Computed properties of HgSbO2I (P21/m)

This crystal was built from CdSbO2I (P21/m; itself a constructed crystal) by replacing Cd by Hg.

Method
PBEsol: plane-wave DFT (our DFT code), gave the structure
HSE06: hybrid DFT (our DFT code), relaxed for itself
r2SCAN: meta-GGA DFT (our DFT code), relaxed for itself

Computing times, on virtual CPUs of a shared AMD EPYC server
Method | k-points | One run
PBEsol (our DFT code) | 4×6×3 | 33 s on 1 CPU
r2SCAN (our DFT code) | 4×6×3 | 40 s on 1 CPU
mTASK (VASP) | 4×6×3 | not given
r2SCAN0 (VASP) | 2×4×2 | not given
HSE06 (our DFT code) | 3×5×3 | 62 s on 2 CPUs
One run is the wall time to compute the 10-atom cell from scratch, at fixed geometry with those k-points, plus any analysis of its bands, orbitals and charges, which differs between methods. Semilocal runs correct the energies, forces and stresses of HSE06 (our DFT code) for a coarse k-mesh, and a single run's time leaves them out.

The cell's proportions changed by 25% as it relaxed. Spin-orbit coupling is left out of the properties listed below, though the crystal holds Hg, I and Sb. The formation energy's elemental references include the I2 molecule. The HSE06 k-mesh is coarse, which can put its gap about 0.05 eV off.

Properties
Property | PBEsol | HSE06 | r2SCAN
Band gap (eV) | 1.53 | 2.75 | 1.94
Formation energy (eV/atom) | −0.871 | −0.819 | −0.913
Volume per atom (Å³) | 22.75 | 25.81 | 24.31
Bulk modulus (GPa) | 24 | 11 | 20

In PBEsol the gap is indirect. In VASP, PBEsol gives a band gap of 1.39 eV. Local-orbital AM05 in the program SIESTA has no result, as it relaxes the crystal to another structure. The machine-learned potential MACE-MPA-0 has no result, as it relaxes the parent to another structure.

Stability
At 0 K, PBEsol finds no imaginary vibration at the zone centre.

Structure
data_HgSbO2I
_symmetry_space_group_name_H-M 'P21/m'
_symmetry_Int_Tables_number 11
_cell_length_a 7.345
_cell_length_b 4.172
_cell_length_c 7.429
_cell_angle_alpha 90
_cell_angle_beta 92.2
_cell_angle_gamma 90
loop_
_atom_site_label
_atom_site_fract_x
_atom_site_fract_y
_atom_site_fract_z
O1 0.0579 0.25 0.927
O2 0.0035 0.25 0.3491
Hg1 0.1816 0.75 0.4361
Sb1 0.8599 0.25 0.1112
I1 0.4771 0.75 0.2518